Relaxed structures: P-3m1 Ta2C(0001) on Im-3m W(110)

5 cells of Ta2C(0001) on 6 of W(110), with [1-100] along [1-1-1]; the film is strained by +1.8% and −0.2% in the plane and −0.4% along its normal. The learned potential PET-MAD placed the film on the substrate, for up to three pairs of terminations. DFT then relaxed up to 6 Å on each side of the interface, with the rest of the substrate held and the rest of the film rigid, and the same atoms of each slab alone.

The interface (15 C, 30 Ta and 36 W atoms), relaxed in r2SCAN+rVV10:
81
Lattice="5.4713 0 0 -2.7356 7.7376 0 0 0 40.32" pbc="T T F"
W 0.913 1.292 7.265
W 3.648 1.292 7.265
W 0.001 3.872 7.265
W 2.737 3.872 7.265
W -0.911 6.451 7.265
W 1.825 6.451 7.265
W 0.001 0.001 9.416
W 2.737 0.001 9.416
W -0.911 2.58 9.416
W 1.825 2.58 9.416
W -1.823 5.16 9.416
W 0.913 5.16 9.416
W 0.912 1.29 11.644
W 3.648 1.29 11.644
W 0 3.869 11.644
W 2.736 3.869 11.644
W -0.912 6.448 11.644
W 1.824 6.448 11.644
W -0.912 2.58 13.883
W 1.825 2.577 13.869
W -1.823 5.156 13.871
W 0.912 5.155 13.882
W 0 7.736 13.876
W 2.736 7.733 13.878
W 0.911 1.294 16.105
W 3.633 1.293 16.1
W 0.003 3.865 16.104
W 2.731 3.871 16.12
W -0.899 6.436 16.115
W 1.84 6.438 16.103
W 0.036 0.075 18.302
W 4.475 2.572 18.337
W 0.005 7.653 18.322
W 1.779 2.559 18.369
W -1.784 5.16 18.363
W 0.991 5.154 18.375
Ta 2.672 3.955 20.749
Ta 2.685 0.949 20.783
Ta 0.011 2.41 20.808
Ta -0.131 5.548 20.827
Ta 2.59 6.951 20.789
C 0.849 0.838 22.021
C 0.836 3.993 22.044
C 3.614 2.43 22.058
C -1.917 5.493 22.086
C 0.815 7.078 22.06
Ta 4.504 0.865 23.277
Ta 1.767 2.424 23.278
Ta -0.978 3.962 23.291
Ta 1.75 5.511 23.291
Ta -0.984 7.071 23.278
Ta 2.69 0.866 25.718
Ta -0.046 2.413 25.718
Ta 2.69 3.961 25.718
Ta -0.046 5.509 25.718
Ta 2.69 7.056 25.718
C 0.866 0.867 26.961
C 3.602 2.415 26.961
C 0.866 3.962 26.961
C -1.869 5.51 26.961
C 0.866 7.057 26.961
Ta 4.514 0.867 28.204
Ta 1.779 2.415 28.204
Ta -0.957 3.962 28.204
Ta 1.779 5.51 28.204
Ta -0.957 7.057 28.204
Ta 2.704 0.867 30.618
Ta -0.032 2.415 30.618
Ta 2.704 3.962 30.618
Ta -0.032 5.51 30.618
Ta 2.704 7.057 30.618
C 0.882 0.868 31.846
C 3.618 2.415 31.846
C 0.882 3.963 31.846
C -1.853 5.51 31.846
C 0.882 7.058 31.846
Ta 4.526 0.867 33.098
Ta 1.79 2.415 33.098
Ta -0.945 3.962 33.098
Ta 1.79 5.51 33.098
Ta -0.945 7.057 33.098

The strained slab of P-3m1 Ta2C(0001) alone (15 C and 30 Ta atoms), relaxed in r2SCAN+rVV10:
45
Lattice="5.4713 0 0 -2.7356 7.7376 0 0 0 25.6" pbc="T T F"
Ta 2.662 0.861 6.661
Ta -0.074 2.408 6.661
Ta 2.662 3.956 6.661
Ta -0.074 5.503 6.661
Ta 2.662 7.051 6.661
C 0.844 0.866 7.867
C 3.579 2.413 7.867
C 0.844 3.961 7.867
C -1.892 5.508 7.867
C 0.844 7.056 7.867
Ta 4.5 0.869 9.105
Ta 1.764 2.416 9.105
Ta -0.971 3.964 9.105
Ta 1.764 5.511 9.105
Ta -0.971 7.059 9.105
Ta 2.69 0.859 11.558
Ta -0.045 2.406 11.558
Ta 2.69 3.954 11.558
Ta -0.045 5.501 11.558
Ta 2.691 7.049 11.558
C 0.867 0.86 12.801
C 3.603 2.408 12.801
C 0.867 3.955 12.801
C -1.869 5.503 12.801
C 0.867 7.05 12.801
Ta 4.515 0.86 14.044
Ta 1.779 2.407 14.044
Ta -0.956 3.955 14.044
Ta 1.779 5.503 14.044
Ta -0.956 7.05 14.044
Ta 2.705 0.86 16.458
Ta -0.031 2.407 16.458
Ta 2.705 3.955 16.458
Ta -0.031 5.503 16.458
Ta 2.705 7.05 16.458
C 0.883 0.861 17.686
C 3.619 2.408 17.686
C 0.883 3.956 17.686
C -1.853 5.503 17.686
C 0.883 7.051 17.686
Ta 4.527 0.86 18.937
Ta 1.791 2.408 18.937
Ta -0.944 3.955 18.937
Ta 1.791 5.503 18.937
Ta -0.944 7.05 18.937
